Relaxed structures from a DFT study of a vacancy of Ga next to interstitial H in GaN (P63mc)

They can include metastable forms, forms that only their symmetry keeps from distorting, and reference structures, such as a clean host or a free molecule. Many lattices were held, and may come from another functional. Learned potentials proposed many of the starting structures, and made any amorphous part.

A supercell with the defect (77 Ga, 1 H and 78 N atoms), relaxed in HSE06:
156
Lattice="11.1438 -2.7574 5.1846 -1.592 -8.2721 10.3692 6.3679 -5.5148 -10.3692" pbc="T T T"
N 7.96 -6.435 -8.412
Ga 6.369 -7.352 -7.777
N 9.553 -7.352 -5.82
N 12.734 -7.355 -5.818
N 6.371 -7.346 -5.821
N 4.778 -4.594 -5.822
Ga 9.562 -9.188 -5.181
Ga 4.798 -6.419 -5.164
Ga 7.967 -6.427 -5.18
Ga 11.146 -6.433 -5.181
Ga 6.406 -9.159 -5.149
N 6.374 -9.188 -3.219
N 9.553 -9.191 -3.227
N 12.737 -9.194 -3.229
N 15.92 -9.194 -3.229
N 4.778 -6.43 -3.224
N 7.96 -6.434 -3.227
N 11.144 -6.436 -3.227
N 3.186 -3.674 -3.229
N 6.367 -3.677 -3.229
Ga 4.733 -10.087 -2.622
Ga 7.958 -10.111 -2.586
Ga 11.144 -10.11 -2.593
Ga 14.328 -10.111 -2.608
Ga 6.364 -7.352 -2.583
Ga 9.551 -7.353 -2.59
Ga 12.736 -7.352 -2.591
Ga 15.92 -7.352 -2.593
Ga 4.774 -4.598 -2.588
Ga 7.958 -4.596 -2.591
N 14.329 -10.039 -0.658
N 6.367 -12.871 -0.635
N 4.784 -10.117 -0.636
N 7.962 -10.11 -0.633
N 11.143 -10.103 -0.637
N 6.368 -7.352 -0.631
N 9.552 -7.35 -0.635
N 12.736 -7.35 -0.636
N 3.183 -7.343 -0.632
N 4.775 -4.596 -0.634
N 7.959 -4.598 -0.636
N 11.145 -4.597 -0.636
N 3.186 -1.837 -0.636
H 14.327 -10.979 -0.246
Ga 4.776 -11.943 -0.002
Ga 7.951 -11.947 0.004
Ga 11.107 -11.916 0.034
Ga 6.361 -9.195 -0.002
Ga 9.546 -9.185 0.004
Ga 12.716 -9.176 0.02
Ga 4.769 -6.437 0
Ga 7.957 -6.436 0.003
Ga 11.144 -6.433 0.003
Ga 14.33 -6.433 0.002
Ga 3.185 -3.676 0.001
Ga 6.365 -3.686 0.004
Ga 9.552 -3.689 0.004
Ga 1.594 -0.919 0.002
N 3.182 -9.192 1.945
N 9.552 -14.706 1.957
N 4.776 -11.952 1.956
N 7.96 -11.951 1.957
N 11.138 -11.946 1.964
N 14.328 -11.947 1.98
N 6.369 -9.192 1.956
N 9.553 -9.191 1.957
N 12.735 -9.187 1.959
N 1.587 -6.431 1.958
N 4.776 -6.433 1.958
N 7.961 -6.434 1.958
N 11.146 -6.433 1.957
N 3.183 -3.675 1.956
N 6.368 -3.677 1.958
N 9.553 -3.677 1.957
Ga 6.367 -12.867 2.593
Ga 9.554 -12.869 2.599
Ga 12.779 -12.844 2.563
Ga 14.328 -10.157 2.571
Ga 4.771 -10.11 2.583
Ga 7.96 -10.112 2.588
Ga 11.15 -10.11 2.599
Ga 3.181 -7.357 2.584
Ga 6.367 -7.354 2.588
Ga 9.554 -7.353 2.591
Ga 12.741 -7.355 2.594
Ga 1.592 -4.595 2.592
Ga 4.775 -4.595 2.59
Ga 7.96 -4.595 2.593
Ga 11.146 -4.594 2.592
Ga 3.185 -1.838 2.594
Ga 6.368 -1.836 2.599
N 6.368 -12.866 4.549
N 12.727 -12.875 4.548
N 1.596 -10.113 4.545
N 4.774 -10.111 4.541
N 7.961 -10.114 4.541
N 11.146 -10.111 4.549
N 3.181 -7.354 4.542
N 6.367 -7.354 4.548
N 9.554 -7.354 4.549
N 12.738 -7.351 4.547
N 1.603 -4.593 4.548
N 4.779 -4.593 4.545
N 11.146 -4.593 4.545
N 14.327 -15.627 4.554
N 9.55 -12.868 4.551
N 7.961 -4.596 4.55
Ga 12.734 -14.7 5.184
Ga 11.15 -11.954 5.182
Ga 14.327 -11.951 5.158
Ga 4.776 -11.945 5.185
Ga 7.961 -11.949 5.185
Ga 3.185 -9.191 5.182
Ga 6.368 -9.199 5.17
Ga 9.554 -9.199 5.173
Ga 12.741 -9.192 5.184
Ga 1.592 -6.434 5.185
Ga 4.769 -6.432 5.171
Ga 7.96 -6.434 5.17
Ga 11.151 -6.431 5.174
Ga 6.369 -3.675 5.184
Ga 9.555 -3.675 5.185
N 12.735 -14.71 7.142
N 7.959 -11.951 7.141
N 11.142 -11.95 7.141
N 3.187 -9.19 7.14
N 6.369 -9.201 7.124
N 9.549 -9.2 7.126
N 1.592 -6.433 7.139
N 4.771 -6.429 7.125
N 7.96 -6.436 7.143
N 11.148 -6.429 7.127
Ga 6.366 -7.357 7.721
Ga 9.554 -7.356 7.723
Ga 9.553 -12.869 7.777
Ga 12.738 -12.867 7.771
Ga 1.595 -10.11 7.779
Ga 4.777 -10.112 7.776
Ga 7.959 -10.114 7.772
Ga 11.143 -10.113 7.775
Ga 0.001 -7.351 7.782
Ga 3.184 -7.351 7.776
N 6.154 -7.477 9.646
N 9.767 -7.477 9.648
N 4.773 -10.12 9.732
N 7.96 -10.119 9.73
N 11.148 -10.121 9.732
N 3.175 -7.351 9.731
Ga 11.15 -11.959 10.371
Ga 3.185 -9.191 10.372
Ga 6.377 -9.238 10.404
Ga 9.545 -9.239 10.404
N 11.148 -11.949 12.325
N 6.368 -9.199 12.335
N 9.553 -9.199 12.334
Ga 7.96 -10.11 12.974
